Relaxed structures from a DFT study of a neutral Sn atom on Si's site in H-covered Si(111)

They can include metastable forms and reference structures, such as a clean host or a free molecule. Learned potentials proposed many of the starting structures, and made any amorphous part.

A slab (H18Si107Sn), relaxed in r2SCAN+rVV10 with the first 27 atoms held:
126
Lattice="11.5311 0 0 -5.7655 9.9862 0 0 0 32.5" pbc="T T F"
H 0 2.219 6
H 3.844 2.219 6
H 7.687 2.219 6
H -1.922 5.548 6
H 1.922 5.548 6
H 5.766 5.548 6
H -3.844 8.877 6
H 0 8.877 6
H 3.844 8.877 6
Si 0 2.219 7.49
Si 3.844 2.219 7.49
Si 7.687 2.219 7.49
Si -1.922 5.548 7.49
Si 1.922 5.548 7.49
Si 5.766 5.548 7.49
Si -3.844 8.877 7.49
Si 0 8.877 7.49
Si 3.844 8.877 7.49
Si 1.922 1.11 8.275
Si 5.766 1.11 8.275
Si 9.609 1.11 8.275
Si 0 4.438 8.275
Si 3.844 4.438 8.275
Si 7.687 4.438 8.275
Si -1.922 7.767 8.275
Si 1.922 7.767 8.275
Si 5.766 7.767 8.275
Si 1.922 1.109 10.625
Si 5.766 1.109 10.624
Si 9.609 1.109 10.624
Si 0.001 4.438 10.624
Si 3.844 4.438 10.624
Si 7.688 4.438 10.624
Si -1.921 7.767 10.625
Si 1.922 7.767 10.624
Si 5.766 7.767 10.625
Si 0 0 11.41
Si 3.845 0 11.41
Si 7.688 -0.001 11.409
Si -1.921 3.328 11.409
Si 1.923 3.328 11.411
Si 5.766 3.328 11.409
Si -3.843 6.656 11.41
Si 0.001 6.657 11.411
Si 3.844 6.657 11.411
Si 0 0 13.764
Si 3.846 0 13.764
Si 7.689 -0.001 13.762
Si -1.92 3.328 13.762
Si 1.923 3.328 13.765
Si 5.767 3.328 13.762
Si -3.842 6.655 13.764
Si 0.002 6.656 13.765
Si 3.845 6.656 13.765
Si 0.001 2.219 14.549
Si 3.846 2.219 14.549
Si 7.689 2.218 14.547
Si -1.919 5.546 14.549
Si 5.767 5.545 14.549
Si -3.842 8.876 14.543
Si 0.003 8.875 14.549
Si 3.844 8.875 14.549
Si 1.924 5.547 14.552
Si 0.002 2.219 16.904
Si 3.847 2.219 16.904
Si 7.69 2.218 16.901
Si -1.918 5.545 16.904
Si 1.925 5.546 16.907
Si 5.767 5.545 16.904
Si -3.841 8.875 16.894
Si 0.005 8.875 16.904
Si 3.844 8.875 16.904
Si 1.925 1.106 17.68
Si 5.77 1.108 17.688
Si 9.612 1.108 17.688
Si 0.004 4.437 17.696
Si 3.846 4.437 17.696
Si 7.691 4.435 17.688
Si -1.92 7.766 17.68
Si 1.925 7.764 17.696
Si 5.77 7.766 17.68
Si 1.926 1.107 20.03
Si 5.77 1.108 20.041
Si 9.612 1.108 20.041
Si 7.691 4.435 20.041
Si -1.919 7.766 20.03
Si 5.77 7.765 20.03
Si 0.004 4.436 20.053
Si 3.848 4.436 20.053
Si 1.926 7.765 20.053
Si 7.692 -0.001 20.831
Si -1.919 3.325 20.831
Si 1.926 3.319 20.832
Si 5.771 3.325 20.831
Si -3.84 6.656 20.819
Si -0.002 6.659 20.832
Si 3.854 6.658 20.832
Si -5.76 9.983 20.819
Si -1.919 9.983 20.819
Si 1.927 3.214 23.177
Si -1.915 3.327 23.182
Si 5.769 3.327 23.182
Si -3.839 6.657 23.169
Si -0.094 6.712 23.177
Si 3.946 6.71 23.177
Si -5.759 9.982 23.169
Si -1.919 9.982 23.169
Si 1.927 9.981 23.183
Si -0.009 2.186 23.945
Si 3.863 2.187 23.946
Si 7.693 2.216 23.943
Si -1.95 5.548 23.946
Si 5.803 5.547 23.946
Si -3.839 8.874 23.938
Si -0.014 8.901 23.946
Si 3.868 8.901 23.945
Sn 1.926 5.546 24.157
H -0.001 2.186 25.441
H 3.856 2.186 25.442
H 7.693 2.216 25.439
H -1.946 5.554 25.442
H 5.801 5.553 25.442
H -3.839 8.874 25.434
H -0.018 8.894 25.442
H 3.872 8.894 25.441
H 1.927 5.545 25.874

A slab (H18Si107Sn), relaxed in r2SCAN+rVV10 with the first 27 atoms held:
126
Lattice="11.5311 0 0 -5.7655 9.9862 0 0 0 32.5" pbc="T T F"
H 0 2.219 6
H 3.844 2.219 6
H 7.687 2.219 6
H -1.922 5.548 6
H 1.922 5.548 6
H 5.766 5.548 6
H -3.844 8.877 6
H 0 8.877 6
H 3.844 8.877 6
Si 0 2.219 7.49
Si 3.844 2.219 7.49
Si 7.687 2.219 7.49
Si -1.922 5.548 7.49
Si 1.922 5.548 7.49
Si 5.766 5.548 7.49
Si -3.844 8.877 7.49
Si 0 8.877 7.49
Si 3.844 8.877 7.49
Si 1.922 1.11 8.275
Si 5.766 1.11 8.275
Si 9.609 1.11 8.275
Si 0 4.438 8.275
Si 3.844 4.438 8.275
Si 7.687 4.438 8.275
Si -1.922 7.767 8.275
Si 1.922 7.767 8.275
Si 5.766 7.767 8.275
Si 1.922 1.109 10.624
Si 5.766 1.109 10.625
Si 9.61 1.109 10.625
Si 0 4.438 10.624
Si 3.844 4.438 10.624
Si 7.688 4.438 10.624
Si -1.921 7.767 10.624
Si 1.922 7.767 10.625
Si 5.766 7.767 10.624
Si 0.001 -0.001 11.41
Si 3.845 -0.001 11.41
Si 7.688 -0.001 11.411
Si -1.921 3.328 11.41
Si 1.923 3.328 11.41
Si 5.767 3.328 11.41
Si -3.843 6.657 11.407
Si 0.001 6.657 11.41
Si 3.845 6.657 11.41
Si -1.92 3.328 13.764
Si 1.923 3.328 13.764
Si 5.767 3.328 13.764
Si -3.842 6.656 13.759
Si 0.001 6.656 13.764
Si 3.846 6.657 13.764
Si -5.764 9.985 13.764
Si -1.92 9.985 13.764
Si 1.923 9.985 13.765
Si 0.002 2.218 14.549
Si 3.846 2.218 14.549
Si -1.922 5.548 14.548
Si 1.924 5.547 14.549
Si 5.77 5.548 14.548
Si -3.842 8.873 14.548
Si 7.689 2.218 14.55
Si 0.002 8.875 14.55
Si 3.846 8.875 14.55
Si 0.003 2.217 16.902
Si 3.846 2.217 16.902
Si 7.69 2.218 16.904
Si -1.922 5.548 16.901
Si 1.925 5.546 16.902
Si 5.771 5.548 16.901
Si -3.841 8.871 16.901
Si 0.002 8.874 16.904
Si 3.847 8.874 16.904
Si 1.925 1.103 17.683
Si 5.769 1.108 17.688
Si 9.613 1.108 17.688
Si 0 4.438 17.683
Si 3.851 4.438 17.683
Si 7.691 4.437 17.693
Si -1.919 7.765 17.693
Si 1.925 7.765 17.688
Si 5.769 7.765 17.693
Si 1.926 1.106 20.034
Si 5.771 1.106 20.041
Si 9.612 1.107 20.041
Si 0.003 4.437 20.034
Si 3.849 4.437 20.034
Si 7.691 4.435 20.049
Si -1.918 7.765 20.049
Si 1.926 7.766 20.041
Si 5.769 7.765 20.049
Si 0.004 0.003 20.829
Si 3.848 0.003 20.829
Si -1.913 3.323 20.83
Si 1.927 3.326 20.795
Si 5.765 3.323 20.829
Si -3.839 6.655 20.837
Si 0.009 6.652 20.83
Si 3.843 6.652 20.829
Si 1.926 9.984 20.83
Si 5.794 3.325 23.18
Si 9.591 3.326 23.181
Si -3.84 6.655 23.191
Si -0.007 6.674 23.181
Si 3.859 6.675 23.181
Si -1.905 9.963 23.18
Si 1.927 9.983 23.181
Si 5.758 9.964 23.181
Sn 1.928 3.325 23.377
Si 7.693 2.221 23.936
Si 0.001 8.871 23.936
Si 3.853 8.871 23.936
Si -1.914 5.543 23.952
Si 5.767 5.543 23.951
Si -3.839 8.878 23.951
Si -0.17 2.117 24.073
Si 4.026 2.114 24.073
Si 1.926 5.746 24.073
H 7.693 2.228 25.432
H -1.911 5.541 25.448
H 5.764 5.541 25.447
H -3.839 8.881 25.447
H -0.005 8.867 25.432
H 3.859 8.868 25.432
H -0.31 2.035 25.559
H 4.166 2.033 25.559
H 1.927 5.908 25.559

A slab (H18Si107Sn), relaxed in r2SCAN+rVV10 with the first 27 atoms held:
126
Lattice="11.5311 0 0 -5.7655 9.9862 0 0 0 32.5" pbc="T T F"
H 0 2.219 6
H 3.844 2.219 6
H 7.687 2.219 6
H -1.922 5.548 6
H 1.922 5.548 6
H 5.766 5.548 6
H -3.844 8.877 6
H 0 8.877 6
H 3.844 8.877 6
Si 0 2.219 7.49
Si 3.844 2.219 7.49
Si 7.687 2.219 7.49
Si -1.922 5.548 7.49
Si 1.922 5.548 7.49
Si 5.766 5.548 7.49
Si -3.844 8.877 7.49
Si 0 8.877 7.49
Si 3.844 8.877 7.49
Si 1.922 1.11 8.275
Si 5.766 1.11 8.275
Si 9.609 1.11 8.275
Si 0 4.438 8.275
Si 3.844 4.438 8.275
Si 7.687 4.438 8.275
Si -1.922 7.767 8.275
Si 1.922 7.767 8.275
Si 5.766 7.767 8.275
Si 1.922 1.11 10.625
Si 5.766 1.109 10.624
Si 9.609 1.109 10.624
Si 0.001 4.438 10.625
Si 3.844 4.438 10.625
Si 7.688 4.436 10.623
Si -1.92 7.768 10.623
Si 1.922 7.767 10.625
Si 5.764 7.768 10.623
Si 0 0 11.411
Si 3.845 0 11.411
Si 7.688 -0.001 11.412
Si -1.921 3.327 11.411
Si 1.923 3.328 11.413
Si 5.766 3.327 11.411
Si -3.843 6.657 11.399
Si 0.002 6.657 11.411
Si 3.844 6.657 11.411
Si -3.842 6.657 13.746
Si 0.001 -0.001 13.765
Si 3.846 -0.001 13.765
Si 7.689 -0.001 13.766
Si -1.92 3.328 13.765
Si 1.923 3.328 13.767
Si 5.767 3.327 13.765
Si 0.002 6.657 13.765
Si 3.845 6.657 13.765
Si 5.773 5.55 14.54
Si -1.926 5.55 14.54
Si -3.842 8.869 14.54
Si 0.002 2.218 14.554
Si 3.846 2.218 14.554
Si 7.689 2.218 14.552
Si 1.924 5.546 14.554
Si 0.002 8.875 14.552
Si 3.846 8.875 14.552
Si 0.001 2.217 16.91
Si 3.848 2.217 16.91
Si 7.69 2.219 16.907
Si 1.924 5.548 16.91
Si -1.928 5.551 16.891
Si 5.776 5.551 16.891
Si -3.841 8.866 16.891
Si 0.002 8.874 16.907
Si 3.847 8.875 16.907
Si 1.925 1.093 17.675
Si 5.77 1.107 17.693
Si 9.611 1.107 17.693
Si -0.01 4.444 17.675
Si 3.86 4.444 17.675
Si 7.69 4.437 17.695
Si -1.919 7.765 17.695
Si 1.925 7.767 17.693
Si 5.769 7.765 17.695
Si 1.926 0.981 20.014
Si 5.768 1.108 20.047
Si 9.615 1.109 20.047
Si -0.107 4.5 20.014
Si 3.957 4.498 20.014
Si 1.926 7.763 20.047
Si 7.691 4.434 20.054
Si -1.916 7.766 20.054
Si 5.767 7.766 20.054
Si 5.791 3.326 20.84
Si 9.591 3.326 20.841
Si -3.839 6.655 20.838
Si -0.007 6.674 20.841
Si 3.859 6.674 20.84
Si -1.906 9.965 20.84
Si 1.926 9.984 20.834
Si 5.759 9.965 20.84
Sn 1.925 3.327 20.963
Si 0.008 0 23.194
Si 3.845 0 23.195
Si -1.913 3.328 23.195
Si 5.766 3.328 23.195
Si -3.839 6.655 23.19
Si 0.005 6.65 23.195
Si 3.847 6.65 23.194
Si 1.926 9.984 23.186
Si 1.926 3.326 23.529
Si 7.692 2.218 23.949
Si 0.004 8.873 23.949
Si 3.85 8.873 23.948
Si -1.919 5.546 23.958
Si 5.772 5.546 23.957
Si -3.839 8.872 23.957
Si -0.048 2.186 24.06
Si 3.902 2.186 24.06
Si 1.926 5.605 24.06
H 7.693 2.215 25.445
H 0.006 8.874 25.444
H 3.848 8.874 25.444
H -0.231 2.079 25.541
H 4.085 2.08 25.541
H -1.92 5.546 25.454
H 5.773 5.546 25.453
H 1.928 5.818 25.541
H -3.839 8.871 25.453

A slab (H18Si107Sn), relaxed in r2SCAN+rVV10 with the first 27 atoms held:
126
Lattice="11.5311 0 0 -5.7655 9.9862 0 0 0 32.5" pbc="T T F"
H 0 2.219 6
H 3.844 2.219 6
H 7.687 2.219 6
H -1.922 5.548 6
H 1.922 5.548 6
H 5.766 5.548 6
H -3.844 8.877 6
H 0 8.877 6
H 3.844 8.877 6
Si 0 2.219 7.49
Si 3.844 2.219 7.49
Si 7.687 2.219 7.49
Si -1.922 5.548 7.49
Si 1.922 5.548 7.49
Si 5.766 5.548 7.49
Si -3.844 8.877 7.49
Si 0 8.877 7.49
Si 3.844 8.877 7.49
Si 1.922 1.11 8.275
Si 5.766 1.11 8.275
Si 9.609 1.11 8.275
Si 0 4.438 8.275
Si 3.844 4.438 8.275
Si 7.687 4.438 8.275
Si -1.922 7.767 8.275
Si 1.922 7.767 8.275
Si 5.766 7.767 8.275
Si 1.923 1.109 10.625
Si 5.766 1.109 10.626
Si 9.609 1.109 10.625
Si 0 4.438 10.626
Si 3.845 4.438 10.625
Si 7.687 4.438 10.625
Si -1.922 7.768 10.625
Si 1.923 7.768 10.625
Si 5.766 7.767 10.616
Si 3.845 -0.001 11.415
Si 7.688 -0.001 11.415
Si -1.922 3.328 11.411
Si 1.924 3.328 11.411
Si 5.767 3.328 11.415
Si 0.001 6.658 11.411
Si 3.849 6.659 11.404
Si 7.684 6.66 11.404
Si 5.767 9.981 11.404
Si 1.925 3.327 13.765
Si 5.767 3.328 13.77
Si 9.609 3.327 13.765
Si 0.001 6.658 13.765
Si 3.855 6.662 13.755
Si 7.678 6.663 13.755
Si -1.921 9.985 13.77
Si 1.924 9.985 13.77
Si 5.767 9.974 13.755
Si 0.002 2.201 14.53
Si -1.935 5.555 14.53
Si 1.938 5.555 14.53
Si 3.846 2.218 14.557
Si 7.689 2.218 14.557
Si 5.767 5.547 14.559
Si -3.842 8.876 14.559
Si 0.002 8.875 14.557
Si 3.846 8.875 14.559
Si 0.003 2.195 16.876
Si 3.848 2.217 16.913
Si 7.688 2.217 16.913
Si 5.768 5.545 16.92
Si -1.939 5.558 16.876
Si 1.944 5.558 16.876
Si -3.84 8.876 16.92
Si 0.003 8.877 16.913
Si 3.845 8.876 16.92
Si 0.003 4.437 17.535
Si 1.927 1.113 17.705
Si 5.769 1.108 17.704
Si 9.611 1.113 17.705
Si 3.843 4.433 17.705
Si 7.694 4.433 17.705
Si -1.914 7.764 17.705
Si 1.92 7.764 17.706
Si 5.768 7.765 17.707
Si 1.939 1.089 20.066
Si 5.769 1.108 20.06
Si 9.599 1.09 20.066
Sn 0.005 4.436 20.07
Si 3.87 4.434 20.066
Si 7.668 4.434 20.066
Si -1.928 7.786 20.066
Si 1.934 7.786 20.066
Si 5.769 7.765 20.063
Si 0.004 0 20.852
Si 2.058 3.25 20.931
Si 5.77 3.327 20.853
Si 9.482 3.252 20.93
Si -3.838 6.654 20.853
Si 3.845 6.654 20.852
Si 0.003 6.807 20.93
Si -1.918 9.984 20.853
Si 1.926 9.984 20.853
Si 3.851 -0.001 23.211
Si 7.688 0 23.211
Si 5.77 3.323 23.211
Si -3.842 6.657 23.205
Si 3.849 6.656 23.204
Si -5.761 9.982 23.204
Si 1.954 3.31 23.269
Si 9.587 3.311 23.268
Si 0.004 6.686 23.268
Si 0.005 2.209 23.981
Si 3.872 2.203 24.021
Si 7.67 2.204 24.02
Si -1.925 5.549 23.981
Si 1.933 5.549 23.981
Si 5.77 5.544 23.967
Si -3.838 8.875 23.967
Si 0.005 8.899 24.02
Si 3.847 8.875 23.966
H 0.005 2.188 25.477
H 3.937 2.166 25.514
H 7.606 2.167 25.514
H 5.77 5.55 25.463
H -1.941 5.559 25.477
H 1.951 5.559 25.477
H -3.842 8.872 25.463
H 3.852 8.872 25.462
H 0.005 8.973 25.514

A slab (H18Si107Sn), relaxed in r2SCAN+rVV10 with the first 27 atoms held:
126
Lattice="11.5311 0 0 -5.7655 9.9862 0 0 0 32.5" pbc="T T F"
H 0 2.219 6
H 3.844 2.219 6
H 7.687 2.219 6
H -1.922 5.548 6
H 1.922 5.548 6
H 5.766 5.548 6
H -3.844 8.877 6
H 0 8.877 6
H 3.844 8.877 6
Si 0 2.219 7.49
Si 3.844 2.219 7.49
Si 7.687 2.219 7.49
Si -1.922 5.548 7.49
Si 1.922 5.548 7.49
Si 5.766 5.548 7.49
Si -3.844 8.877 7.49
Si 0 8.877 7.49
Si 3.844 8.877 7.49
Si 1.922 1.11 8.275
Si 5.766 1.11 8.275
Si 9.609 1.11 8.275
Si 0 4.438 8.275
Si 3.844 4.438 8.275
Si 7.687 4.438 8.275
Si -1.922 7.767 8.275
Si 1.922 7.767 8.275
Si 5.766 7.767 8.275
Si 1.922 1.09 10.612
Si 5.768 1.108 10.63
Si 9.608 1.108 10.63
Si -0.017 4.448 10.612
Si 3.861 4.448 10.612
Si 7.688 4.437 10.633
Si -1.921 7.767 10.633
Si 1.922 7.769 10.63
Si 5.765 7.767 10.633
Si 1.923 3.328 11.275
Si 3.849 0.001 11.426
Si 7.688 -0.001 11.424
Si 11.528 0.001 11.426
Si 5.767 3.324 11.426
Si 9.61 3.324 11.426
Si -3.843 6.657 11.424
Si 0.004 6.659 11.426
Si 3.841 6.659 11.426
Si 7.689 -0.001 13.783
Sn 1.924 3.327 13.801
Si 5.793 3.327 13.787
Si 9.585 3.327 13.787
Si -3.843 6.657 13.784
Si -0.011 6.679 13.787
Si 3.856 6.679 13.787
Si -1.906 9.964 13.787
Si 5.753 9.964 13.787
Si -0.131 2.142 14.643
Si 3.98 2.14 14.643
Si 7.69 2.218 14.577
Si -1.92 5.547 14.577
Si 5.766 5.546 14.577
Si 1.923 5.7 14.643
Si -3.842 8.877 14.577
Si 0.002 8.875 14.577
Si 3.845 8.876 14.578
Si 7.69 2.215 16.94
Si -1.922 5.548 16.934
Si 5.77 5.548 16.934
Si -3.842 8.873 16.934
Si 0.005 8.876 16.94
Si 3.844 8.877 16.94
Si -0.022 2.204 16.978
Si 3.871 2.203 16.978
Si 1.924 5.575 16.978
Si 1.925 1.104 17.724
Si -0.001 4.439 17.724
Si 3.85 4.439 17.724
Si 7.69 4.436 17.723
Si -1.918 7.766 17.723
Si 5.767 7.766 17.723
Si 5.785 1.098 17.76
Si 9.596 1.098 17.76
Si 1.925 7.784 17.76
Si 1.925 1.106 20.08
Si 5.781 1.101 20.109
Si 9.601 1.101 20.109
Si 0.002 4.437 20.08
Si 3.849 4.437 20.08
Si 7.691 4.436 20.079
Si -1.918 7.765 20.079
Si 1.925 7.778 20.109
Si 5.769 7.765 20.079
Si -1.919 3.328 20.872
Si 1.926 3.327 20.862
Si 5.771 3.328 20.872
Si -3.84 6.655 20.866
Si 0.002 6.656 20.872
Si 3.849 6.656 20.872
Si -5.761 9.982 20.872
Si -1.918 9.982 20.872
Si 1.926 9.984 20.919
Si -1.918 3.328 23.224
Si 1.926 3.326 23.215
Si 5.771 3.328 23.224
Si -3.84 6.655 23.219
Si 0.002 6.655 23.224
Si 3.849 6.655 23.224
Si -5.76 9.982 23.224
Si -1.918 9.983 23.224
Si 1.926 9.984 23.267
Si 0.006 2.217 23.981
Si 3.847 2.217 23.982
Si 7.692 2.225 24.001
Si -1.919 5.546 23.986
Si 1.926 5.544 23.981
Si 5.772 5.546 23.986
Si -3.839 8.872 23.986
Si -0.003 8.87 24.001
Si 3.856 8.87 24.001
H 0.01 2.219 25.477
H 3.844 2.219 25.478
H 7.692 2.251 25.496
H -1.923 5.548 25.482
H 1.926 5.539 25.477
H 5.776 5.548 25.482
H -3.838 8.868 25.482
H -0.026 8.856 25.496
H 3.88 8.856 25.496
